Relaxed structures from a DFT study of a Ga dangling bond (backed by two As and one O) near the interface of Al2O3 on Ga-terminated GaAs(001)

They can include metastable forms and reference structures, such as a clean host or a free molecule. Learned potentials proposed many of the starting structures, and made any amorphous part.

A periodic cell (Al112As96Ga112H3O190, charge +1), relaxed in HSE06:
513
Lattice="11.3358 11.3358 0 -11.3358 11.3358 0 -0.0466 0.1965 31.2178" pbc="T T T"
Ga 8.623 8.649 0.114
Ga -2.67 8.699 0.146
O 1.719 4.065 0.237
Ga -8.713 8.753 0.238
Ga 2.571 8.829 0.214
Ga -3.175 14.082 0.241
O 1.732 15.433 0.23
Ga 0.132 11.256 0.306
Ga 8.171 14.093 0.256
Ga -5.529 16.845 0.303
Ga 5.8 16.835 0.314
Ga -6.059 11.805 0.474
Ga 5.259 11.815 0.474
Ga -10.99 10.995 0.711
Ga 2.923 2.943 0.93
Ga 2.855 14.245 0.961
As -1.534 4.319 1.375
As -1.525 15.623 1.38
As 1.254 7.165 1.462
As -4.272 7.269 1.476
As 7.058 7.266 1.492
As 1.251 18.467 1.467
As -7.226 10.052 1.695
As -1.442 10.054 1.731
As 4.094 10.066 1.693
As 9.799 10.007 1.761
As 1.365 1.42 1.941
As 1.339 12.673 1.907
As -4.37 12.8 1.865
As 6.952 12.818 1.865
As 4.365 15.778 1.945
As 4.387 4.468 1.96
Ga -2.885 5.757 2.924
Ga -2.874 17.068 2.913
Ga -0.17 3.02 3.008
Ga 2.684 5.863 3.025
Ga -5.716 8.599 3.009
Ga 5.595 8.622 2.998
Ga -0.116 14.298 2.99
Ga 2.698 17.173 3.045
Ga -0.041 8.538 3.053
Ga -0.028 19.834 3.078
Ga -2.883 11.378 3.188
Ga 8.41 11.428 3.225
Ga -8.525 11.333 3.308
Ga 2.784 11.356 3.296
Ga -5.627 14.301 3.324
Ga 5.689 14.311 3.335
As 1.329 4.36 4.443
As -1.486 7.129 4.445
As 1.325 15.685 4.448
As -1.493 1.574 4.516
As -7.174 7.23 4.461
As 4.159 7.234 4.457
As -4.333 9.961 4.528
As 6.99 9.961 4.534
As -1.493 12.898 4.503
As -1.497 18.45 4.452
As -4.205 4.439 4.567
As 1.324 9.926 4.579
As 4.201 12.85 4.616
As -7.13 12.854 4.612
As -4.2 15.77 4.568
As 1.32 21.263 4.581
Ga 2.73 2.954 5.94
Ga -5.746 5.806 5.903
Ga -0.07 5.757 5.912
Ga 5.588 5.808 5.892
Ga -2.89 8.538 5.916
Ga 8.44 8.542 5.918
Ga -0.077 11.436 5.912
Ga 11.257 11.44 5.922
Ga 2.733 14.287 5.944
Ga -0.061 17.081 5.916
Ga -2.873 2.965 5.989
Ga -8.546 8.575 5.984
Ga 2.783 8.582 5.981
Ga -5.706 11.41 5.986
Ga 5.618 11.42 5.994
Ga -2.86 14.285 5.978
As 4.189 4.37 7.318
As -1.484 10 7.318
As 9.85 10 7.319
As 4.188 15.705 7.324
As 1.339 1.504 7.354
As -1.452 4.356 7.383
As -4.329 7.175 7.362
As 1.35 7.159 7.356
As 7.005 7.173 7.359
As -7.146 10.01 7.384
As 4.188 10.008 7.387
As 1.336 12.838 7.354
As -4.296 12.862 7.365
As 7.039 12.863 7.371
As -1.455 15.687 7.381
As 1.349 18.495 7.358
Ga -0.071 2.915 8.793
Ga -2.909 5.751 8.784
Ga 2.785 5.766 8.769
Ga -5.725 8.599 8.799
Ga -0.061 8.606 8.77
Ga 5.61 8.599 8.798
Ga -8.57 11.426 8.792
Ga -2.875 11.419 8.757
Ga 2.763 11.427 8.791
Ga 8.46 11.423 8.76
Ga -0.068 14.248 8.791
Ga -5.744 14.279 8.764
Ga 5.591 14.281 8.77
Ga -2.909 17.084 8.781
Ga 2.786 17.102 8.773
Ga -0.06 19.941 8.773
As 1.368 4.337 10.154
As -1.496 7.191 10.176
As 4.177 7.194 10.206
As -4.289 10.026 10.175
As 1.357 10.006 10.223
As 7.047 10.025 10.175
As -7.142 12.847 10.183
As -1.481 12.819 10.207
As 4.192 12.845 10.185
As 9.856 12.819 10.209
As -4.324 15.672 10.211
As 1.367 15.674 10.154
As 7.013 15.673 10.214
As -1.498 18.526 10.174
As 4.177 18.532 10.207
As 1.357 21.343 10.223
Ga -0.042 5.77 11.547
Ga -0.043 17.106 11.547
Ga 2.749 2.918 11.579
Ga -5.728 5.794 11.621
Ga 5.607 5.794 11.62
Ga -2.901 8.608 11.614
Ga 8.435 8.608 11.614
Ga -5.699 11.431 11.595
Ga 5.636 11.431 11.595
Ga -2.933 14.204 11.628
Ga 8.403 14.204 11.63
Ga 2.749 14.254 11.579
Ga 2.772 8.594 11.679
Ga -0.05 11.433 11.654
Ga 11.287 11.433 11.656
Ga 2.772 19.93 11.681
As -1.441 4.317 12.921
As -1.442 15.653 12.921
As 4.145 4.353 12.955
As 1.327 7.129 13.048
As -4.352 7.258 13.047
As 6.983 7.257 13.046
As -7.083 10.039 13.037
As 4.253 10.038 13.036
As 4.145 15.689 12.956
As 1.326 18.465 13.048
As 1.376 1.534 13.056
As -1.459 9.978 13.052
As 9.877 9.978 13.052
As -4.344 12.802 13.104
As 6.992 12.801 13.104
As 1.375 12.87 13.056
Ga -2.848 5.762 14.248
Ga -2.849 17.098 14.247
Ga -0.062 2.987 14.442
Ga -8.453 11.495 14.443
Ga 2.882 11.494 14.442
Ga -5.853 14.289 14.407
Ga -0.063 14.323 14.441
Ga 5.483 14.289 14.407
Ga 2.777 5.709 14.455
Ga -0.029 8.588 14.498
Ga -2.901 11.319 14.495
Ga 8.435 11.319 14.496
Ga 2.777 17.044 14.454
Ga -0.029 19.924 14.499
Ga -5.789 8.62 14.593
Ga 5.546 8.62 14.593
As -4.35 4.447 15.583
As -4.351 15.785 15.583
As -1.496 7.047 15.829
As -9.755 9.957 15.785
As 1.582 9.956 15.784
As -1.466 12.83 15.802
As 9.87 12.83 15.802
As -1.498 18.384 15.829
As 4.001 7.214 15.895
As 4 18.549 15.894
As 1.359 4.315 15.959
As -7.224 12.986 15.994
As 4.112 12.985 15.994
As 1.358 15.651 15.958
As -4.248 9.957 16.082
As 7.087 9.957 16.082
Ga -3.121 14.229 16.896
Ga 8.215 14.228 16.898
Ga -5.721 5.833 17.046
Ga 5.615 5.834 17.047
Ga -11.112 11.528 16.978
Ga 0.224 11.527 16.976
Ga -5.522 11.736 17.226
Ga 5.814 11.735 17.229
Ga 0.163 5.978 17.333
Ga -3.132 8.025 17.346
Ga 0.161 17.315 17.331
Ga -3.133 19.362 17.348
Ga 2.378 2.721 17.611
Ga 2.377 14.056 17.609
Ga 2.641 8.587 17.702
Ga 2.64 19.921 17.7
O 0.901 7.682 17.914
O -4.344 13.115 17.895
O 6.993 13.112 17.896
O 0.899 19.019 17.913
O -4.674 7.167 17.957
O 6.662 7.168 17.959
H -6.319 16.104 18.045
H 5.017 16.102 18.044
O -10.043 12.569 18.189
O 1.292 12.569 18.187
O -0.164 10.41 18.434
O -0.165 21.748 18.436
O -2.63 3.683 18.466
O -2.632 15.021 18.464
O -7.026 8.386 18.655
O 4.311 8.387 18.657
O -6.536 11.22 18.694
O 4.801 11.221 18.697
Al -0.236 8.705 18.814
Al -0.237 20.042 18.815
O -0.083 5.077 18.928
O -1.913 8.015 18.862
O -0.084 16.414 18.926
O -1.914 19.353 18.863
O 2.825 3.88 19.008
O 2.824 15.216 19.006
O -9.012 9.981 19.217
O 2.325 9.98 19.218
Al -5.52 7.615 19.547
Al 5.814 7.616 19.549
Al -3.79 13.774 19.503
Al 7.547 13.772 19.505
Al -10.214 11.289 19.555
Al 1.122 11.288 19.553
Al -1.31 3.874 19.688
Al -1.312 15.212 19.687
Al -7.311 9.745 19.793
Al 4.025 9.746 19.797
Al 1.379 4.748 20.129
Al -6.119 12.116 20.109
Al 5.217 12.117 20.113
O -4.953 15.114 20.083
O 6.385 15.113 20.083
Al -6.953 15.376 20.084
Al 4.383 15.375 20.082
Al 1.378 16.085 20.126
O 4.926 6.056 20.233
O 4.928 17.391 20.231
O -2.205 2.306 20.324
O 1.885 6.59 20.29
O -4.41 12.084 20.323
O 6.926 12.085 20.328
O -2.206 13.644 20.322
O 1.885 17.927 20.286
O 0.338 3.168 20.356
O -3.991 6.908 20.401
O 0.337 14.506 20.353
O -3.993 18.247 20.404
O -5.267 9.301 20.453
O 6.069 9.302 20.457
Al -2.454 7.69 20.581
O -0.023 8.592 20.59
Al -2.455 19.027 20.582
O -0.023 19.93 20.591
O -6.981 13.558 20.688
O 4.355 13.559 20.69
Al -4.109 5.198 20.807
O -0.436 11.277 20.782
O 10.902 11.278 20.786
Al -4.113 16.537 20.809
O -2.295 4.913 20.865
O -2.298 16.252 20.864
Al 3.469 6.689 21.045
O -9.478 12.218 21.002
O 1.858 12.218 20.999
Al 3.47 18.024 21.041
O -2.599 9.368 21.114
O 8.737 9.369 21.116
O -7.504 8.439 21.168
O 3.832 8.44 21.171
Al -4.003 10.499 21.209
Al 7.332 10.5 21.213
O -7.052 11.012 21.184
O 4.283 11.013 21.187
O 3.086 4.649 21.279
O 3.086 15.986 21.275
Al 0.576 7.07 21.41
Al -1.598 12.457 21.356
Al 9.739 12.457 21.36
Al 0.578 18.408 21.407
Al -0.933 9.796 21.593
O 0.302 16.633 21.648
Al -0.933 21.133 21.595
Al 0.897 2.202 21.669
O 0.304 5.294 21.653
Al 0.897 13.538 21.665
Al -7.943 12.513 21.814
Al 3.39 12.516 21.817
O -1.448 7.138 22.052
O -1.449 18.477 22.053
Al -6.307 9.264 22.242
Al 5.028 9.265 22.247
O -2.767 11.575 22.232
O 8.571 11.574 22.237
Al -1.346 5.266 22.391
Al -1.347 16.604 22.388
O -4.577 5.202 22.527
O -4.583 16.54 22.528
O -0.566 1.841 22.627
O -0.567 13.179 22.621
O 2.16 2.737 22.82
O -4.861 10.322 22.848
O 2.164 14.071 22.814
O 3.547 6.549 22.918
O 6.477 10.322 22.854
O 3.551 17.883 22.914
Al 2.981 4.472 23.032
O 1.054 7.684 23.015
O -5.294 7.869 23.039
O 6.041 7.87 23.046
Al 2.985 15.809 23.028
O 1.057 19.02 23.013
O -2.312 3.855 23.32
Al -5.942 6.182 23.322
Al 5.389 6.183 23.329
O -0.589 9.681 23.329
O -4.659 13.446 23.267
O 6.681 13.441 23.27
O -2.314 15.194 23.318
O -0.589 21.018 23.334
O -7.348 12.188 23.455
O 3.987 12.187 23.458
Al -4.105 15.131 23.508
Al 7.233 15.128 23.508
O -7.606 9.401 23.6
O 3.728 9.402 23.605
O -6.708 15.708 23.624
O 4.632 15.705 23.617
Al -0.681 7.622 23.822
Al 2.651 7.919 23.786
Al -3.676 11.682 23.757
Al 7.663 11.683 23.762
Al -0.677 18.956 23.819
Al 2.657 19.251 23.782
Al -1.496 2.456 24.002
O -0.702 5.826 24.026
Al -1.497 13.792 23.997
O -0.7 17.163 24.021
Al -4.198 8.864 24.086
Al 7.136 8.867 24.092
O -9.842 12.015 24.272
O 1.491 12.016 24.271
Al -6.001 12.958 24.272
Al 5.337 12.952 24.273
Al -8.251 10.89 24.444
Al 3.081 10.892 24.45
Al 0.381 10.662 24.469
Al 0.386 21.997 24.471
Al 1.533 2.561 24.606
O 2.027 4.428 24.559
O -3.095 10.192 24.578
O 8.247 10.192 24.582
Al 1.536 13.899 24.601
O 2.027 15.769 24.55
O -2.56 7.813 24.683
O -2.558 19.149 24.688
O -2.576 12.731 24.839
O 8.763 12.73 24.849
O -0.178 3.079 24.962
O -9.566 9.687 25.008
O 1.764 9.687 25.009
O -0.177 14.415 24.953
O -6.027 6.276 25.076
O 5.302 6.279 25.084
O -4.916 11.836 25.211
O 6.422 11.832 25.215
O -4.523 15.542 25.157
O 6.819 15.537 25.158
Al -0.463 4.8 25.391
Al -6.332 15.789 25.408
Al 5.009 15.787 25.401
Al -0.462 16.135 25.385
O 2.322 7.181 25.464
Al -1.851 9.381 25.496
O -6.668 13.981 25.515
O 4.679 13.98 25.513
O 2.329 18.515 25.463
Al -1.843 20.716 25.493
O -0.315 8.17 25.569
O -5.221 8.951 25.622
O 6.117 8.953 25.628
O -0.309 19.505 25.565
O -0.725 10.775 25.822
O -0.708 22.107 25.836
O -7.348 11.387 25.928
O 3.989 11.39 25.932
Al 2.243 5.46 26.003
Al 2.246 16.791 26.001
Al 1.335 8.463 26.221
Al 1.34 19.796 26.215
O -1.938 5.122 26.332
Al -5.473 7.327 26.333
Al 5.857 7.33 26.341
O -1.94 16.461 26.322
O 2.013 2.269 26.377
Al -5.687 10.521 26.359
Al 5.645 10.521 26.364
Al -3.547 12.487 26.411
Al 7.786 12.486 26.417
O 2.026 13.63 26.365
Al -2.367 7.1 26.493
Al -2.366 18.431 26.488
O 3.748 4.868 26.646
Al -7.639 13.052 26.589
Al 3.701 13.06 26.591
O 3.755 16.202 26.635
Al -3.729 4.569 26.707
O 0.628 5.225 26.732
Al -3.728 15.905 26.704
O 0.627 16.561 26.724
O -3.987 6.501 26.814
O -3.988 17.842 26.817
O -3.417 14.114 27.038
O -2.453 8.909 27.094
O 7.917 14.111 27.053
O -2.432 20.252 27.099
Al -0.801 11.081 27.549
O -6.719 7.234 27.573
O 4.611 7.235 27.583
Al 10.52 11.06 27.561
O -4.666 11.493 27.61
O 6.669 11.496 27.614
O 2.087 9.017 27.744
O 2.078 20.358 27.745
Al 0.852 2.294 27.77
O -6.51 9.838 27.836
O 4.834 9.839 27.846
O -2.269 12.012 27.796
O 9.061 11.999 27.804
Al 0.861 13.63 27.76
O -5.286 15.867 27.787
O 6.05 15.868 27.788
O -0.663 3.161 27.996
O -1.385 6.914 27.986
O 0.693 11.889 28.017
O -0.662 14.492 27.98
O -1.379 18.243 27.979
Al -0.927 5.176 28.08
O -10.693 11.902 28.104
Al -0.927 16.499 28.071
O -6.993 13.005 28.205
O 4.35 13.018 28.206
Al 4.507 16.874 28.246
Al 4.513 5.538 28.252
Al -2.322 2.667 28.43
Al -7.593 8.539 28.362
Al 3.745 8.545 28.382
Al -2.322 13.99 28.418
O -0.325 9.698 28.506
O -0.321 21.03 28.542
O -2.709 4.514 28.744
Al -6.491 11.316 28.75
O -2.706 15.848 28.733
Al -1.673 8.545 28.751
Al 4.848 11.326 28.752
Al -1.663 19.862 28.75
Al -9.912 10.352 28.919
Al 1.426 10.356 28.902
O 1.852 2.825 29.118
O 3.071 5.338 29.147
O 1.861 14.168 29.106
O 3.039 16.712 29.107
Al 7.699 11.449 29.202
Al -3.636 11.454 29.201
Al -4.386 4.87 29.273
O -8.32 11.283 29.279
O 3.032 11.29 29.274
Al -4.378 16.202 29.269
Al -8.204 13.043 29.513
Al 3.136 13.048 29.517
O 0.108 5.348 29.569
O 0.102 16.673 29.562
O -5.65 6.036 29.724
O 5.707 6.05 29.716
O -2.914 9.843 29.706
O 8.422 9.835 29.708
Al 1.715 4.568 29.782
Al 1.718 15.906 29.771
O -3.043 13.184 29.869
O 8.372 13.164 29.902
O -7.826 8.466 30.038
O 3.508 8.47 30.057
O -5.325 11.45 30.073
O 6.021 11.469 30.074
H -0.568 12.307 30.398
O -1.553 7.725 30.456
O -1.555 19.042 30.455
O 1.18 10.154 30.689
O 1.188 21.481 30.73
O -4.428 15.566 30.904
O 6.907 15.557 30.902
O -7.403 13.295 31.039
O 3.931 13.307 31.042
Ga -0.47 6.272 31.117
Ga -0.484 17.564 31.117
